Relaxed structures: Fm-3m Pd(110) on I4/m Ga2Te5(100)

10 cells of Pd(110) on 2 of Ga2Te5(100), with [001] along [010]; the film is strained by +2.8% and −0.4% in the plane and −1.1% along its normal. The learned potential PET-MAD placed the film on the substrate, for up to three pairs of terminations. DFT then relaxed up to 6 Å on each side of the interface, with the rest of the substrate held and the rest of the film rigid, and the same atoms of each slab alone.

The interface (Ga24Pd90Te60), relaxed in r2SCAN+rVV10:
174
Lattice="0 8.0161 0 -13.7225 0 0 0 0 48" pbc="T T F"
Te -6.863 6.47 6.77
Te -0.002 6.47 6.77
Te -10.294 1.285 6.851
Te -3.433 1.285 6.851
Ga -12.055 7.83 8.176
Ga -8.532 7.83 8.178
Ga -5.193 7.83 8.176
Ga -1.67 7.83 8.178
Te -10.29 3.82 8.454
Te -3.429 3.82 8.454
Te -6.862 1.382 9.563
Te -0.001 1.382 9.563
Te -10.294 6.614 9.774
Te -3.432 6.614 9.774
Te -6.862 5.334 10.725
Te -0.001 5.334 10.725
Te -10.293 2.45 10.866
Te -3.432 2.45 10.866
Te -6.861 0 12.213
Te 0 0 12.213
Ga -12.007 4.008 12.213
Ga -8.577 4.008 12.213
Ga -5.146 4.008 12.213
Ga -1.715 4.008 12.213
Te -10.292 5.493 13.577
Te -3.431 5.493 13.577
Te -6.861 2.644 13.698
Te 0 2.644 13.698
Te -10.292 1.364 14.736
Te -3.431 1.364 14.736
Te -6.861 6.531 14.857
Te 0 6.531 14.857
Ga -12.007 0 16.221
Ga -8.577 0 16.221
Ga -5.146 0 16.221
Ga -1.715 0 16.221
Te -10.292 4.008 16.221
Te -3.431 4.008 16.221
Te -6.861 1.485 17.585
Te 0 1.485 17.585
Te -10.292 6.652 17.706
Te -3.431 6.652 17.706
Te -6.861 5.372 18.744
Te 0 5.372 18.744
Te -10.292 2.523 18.866
Te -3.431 2.523 18.866
Te -6.861 0 20.229
Te 0 0 20.229
Ga -12.007 4.008 20.229
Ga -8.577 4.008 20.229
Ga -5.146 4.008 20.229
Ga -1.715 4.008 20.229
Te -10.292 5.493 21.593
Te -3.431 5.493 21.593
Te -6.861 2.644 21.714
Te 0 2.644 21.714
Te -10.292 1.364 22.752
Te -3.431 1.364 22.752
Te -6.861 6.531 22.874
Te 0 6.531 22.874
Ga -12.007 0 24.237
Ga -8.577 0 24.237
Ga -5.146 0 24.237
Ga -1.715 0 24.237
Te -10.292 4.008 24.237
Te -3.431 4.008 24.237
Te -6.85 1.309 25.698
Te -0.014 1.337 25.676
Te -3.451 6.606 25.716
Te -10.291 6.66 25.73
Te -7.101 5.064 26.383
Te -13.499 5.18 26.415
Te -3.4 2.598 26.831
Te -10.365 2.491 26.914
Ga -4.934 4.561 27.723
Ga -1.741 4.34 27.865
Ga -8.626 4.193 28.339
Ga -11.741 4.36 28.269
Te -3.225 7.115 29.246
Te -6.47 7.038 29.345
Te -6.224 2.734 29.421
Te -0.243 2.692 29.42
Te -0.04 7.072 29.371
Pd -10.036 2.41 29.6
Te -10.084 7.77 29.805
Pd -10.154 5.069 30.078
Pd -4.671 4.979 30.182
Pd -1.887 4.951 30.261
Pd -4.709 0.902 30.506
Pd -1.807 0.915 30.529
Pd -12.809 4.878 30.503
Pd -7.475 4.875 30.512
Pd -12.383 0.94 30.553
Pd -7.763 0.944 30.566
Pd -3.261 2.959 31.746
Pd -11.441 3.024 31.901
Pd -8.779 3.007 31.93
Pd -11.463 6.846 31.898
Pd -8.767 6.856 31.901
Pd -6.036 6.916 31.925
Pd -3.257 6.915 31.854
Pd -0.476 6.922 31.937
Pd -6.003 2.925 31.968
Pd -0.506 2.924 31.968
Pd -10.118 0.926 33.175
Pd -4.611 4.923 33.186
Pd -1.896 4.921 33.196
Pd -12.843 0.928 33.28
Pd -7.384 0.923 33.291
Pd -4.615 0.928 33.261
Pd -1.891 0.932 33.268
Pd -12.868 4.933 33.297
Pd -10.111 4.938 33.265
Pd -7.355 4.937 33.301
Pd -11.482 2.924 34.61
Pd -8.741 2.926 34.619
Pd -5.988 2.932 34.627
Pd -3.253 2.946 34.562
Pd -0.514 2.933 34.628
Pd -11.489 6.943 34.615
Pd -8.738 6.943 34.617
Pd -5.981 6.93 34.606
Pd -3.25 6.921 34.58
Pd -0.519 6.93 34.61
Pd -12.855 0.924 35.982
Pd -10.111 0.924 35.982
Pd -7.366 0.924 35.982
Pd -4.622 0.924 35.982
Pd -1.877 0.924 35.982
Pd -12.855 4.932 35.982
Pd -10.111 4.932 35.982
Pd -7.366 4.932 35.982
Pd -4.622 4.932 35.982
Pd -1.877 4.932 35.982
Pd -11.482 2.929 37.308
Pd -8.738 2.929 37.308
Pd -5.993 2.929 37.308
Pd -3.248 2.929 37.308
Pd -0.504 2.929 37.308
Pd -11.482 6.937 37.308
Pd -8.738 6.937 37.308
Pd -5.993 6.937 37.308
Pd -3.248 6.937 37.308
Pd -0.504 6.937 37.308
Pd -12.848 0.926 38.656
Pd -10.103 0.926 38.656
Pd -7.359 0.926 38.656
Pd -4.614 0.926 38.656
Pd -1.869 0.926 38.656
Pd -12.848 4.934 38.656
Pd -10.103 4.934 38.656
Pd -7.359 4.934 38.656
Pd -4.614 4.934 38.656
Pd -1.869 4.934 38.656
Pd -11.475 2.929 40.058
Pd -8.73 2.929 40.058
Pd -5.986 2.929 40.058
Pd -3.241 2.929 40.058
Pd -0.497 2.929 40.058
Pd -11.475 6.937 40.058
Pd -8.73 6.937 40.058
Pd -5.986 6.937 40.058
Pd -3.241 6.937 40.058
Pd -0.497 6.937 40.058
Pd -12.847 0.923 41.29
Pd -10.102 0.923 41.29
Pd -7.358 0.923 41.29
Pd -4.613 0.923 41.29
Pd -1.869 0.923 41.29
Pd -12.847 4.931 41.29
Pd -10.102 4.931 41.29
Pd -7.358 4.931 41.29
Pd -4.613 4.931 41.29
Pd -1.869 4.931 41.29

The strained slab of Fm-3m Pd(110) alone (Pd90), relaxed in r2SCAN+rVV10:
90
Lattice="0 8.0161 0 -13.7225 0 0 0 0 24" pbc="T T F"
Pd -12.823 0.93 6.696
Pd -10.078 0.93 6.695
Pd -7.334 0.93 6.696
Pd -4.589 0.93 6.695
Pd -1.845 0.93 6.695
Pd -12.823 4.938 6.696
Pd -10.078 4.938 6.696
Pd -7.334 4.937 6.696
Pd -4.589 4.938 6.695
Pd -1.845 4.938 6.695
Pd -11.455 2.934 7.897
Pd -8.71 2.934 7.898
Pd -5.966 2.934 7.897
Pd -3.221 2.934 7.897
Pd -0.477 2.934 7.897
Pd -11.455 6.942 7.897
Pd -8.71 6.942 7.897
Pd -5.966 6.942 7.897
Pd -3.221 6.942 7.897
Pd -0.477 6.942 7.897
Pd -12.836 0.93 9.316
Pd -10.091 0.929 9.315
Pd -7.346 0.929 9.316
Pd -4.602 0.929 9.316
Pd -1.857 0.93 9.316
Pd -12.835 4.937 9.316
Pd -10.091 4.938 9.316
Pd -7.347 4.938 9.316
Pd -4.602 4.938 9.315
Pd -1.857 4.938 9.315
Pd -11.47 2.933 10.65
Pd -8.726 2.933 10.65
Pd -5.981 2.933 10.65
Pd -3.237 2.933 10.649
Pd -0.492 2.933 10.65
Pd -11.47 6.941 10.65
Pd -8.726 6.941 10.65
Pd -5.981 6.941 10.65
Pd -3.237 6.941 10.649
Pd -0.492 6.941 10.65
Pd -12.846 0.929 12.01
Pd -10.101 0.929 12.01
Pd -7.357 0.929 12.01
Pd -4.612 0.929 12.01
Pd -1.868 0.929 12.01
Pd -12.846 4.937 12.01
Pd -10.101 4.937 12.01
Pd -7.357 4.937 12.01
Pd -4.612 4.937 12.01
Pd -1.868 4.937 12.01
Pd -11.473 2.934 13.336
Pd -8.728 2.934 13.336
Pd -5.984 2.934 13.336
Pd -3.239 2.934 13.336
Pd -0.495 2.934 13.336
Pd -11.473 6.942 13.336
Pd -8.728 6.942 13.336
Pd -5.984 6.942 13.336
Pd -3.239 6.942 13.336
Pd -0.495 6.942 13.336
Pd -12.838 0.931 14.683
Pd -10.094 0.931 14.683
Pd -7.349 0.931 14.683
Pd -4.605 0.931 14.683
Pd -1.86 0.931 14.683
Pd -12.838 4.939 14.683
Pd -10.094 4.939 14.683
Pd -7.349 4.939 14.683
Pd -4.605 4.939 14.683
Pd -1.86 4.939 14.683
Pd -11.465 2.934 16.086
Pd -8.721 2.934 16.086
Pd -5.976 2.934 16.086
Pd -3.232 2.934 16.086
Pd -0.487 2.934 16.086
Pd -11.465 6.942 16.086
Pd -8.721 6.942 16.086
Pd -5.976 6.942 16.086
Pd -3.232 6.942 16.086
Pd -0.487 6.942 16.086
Pd -12.837 0.928 17.318
Pd -10.093 0.928 17.318
Pd -7.348 0.928 17.318
Pd -4.604 0.928 17.318
Pd -1.859 0.928 17.318
Pd -12.837 4.936 17.318
Pd -10.093 4.936 17.318
Pd -7.348 4.936 17.318
Pd -4.604 4.936 17.318
Pd -1.859 4.936 17.318
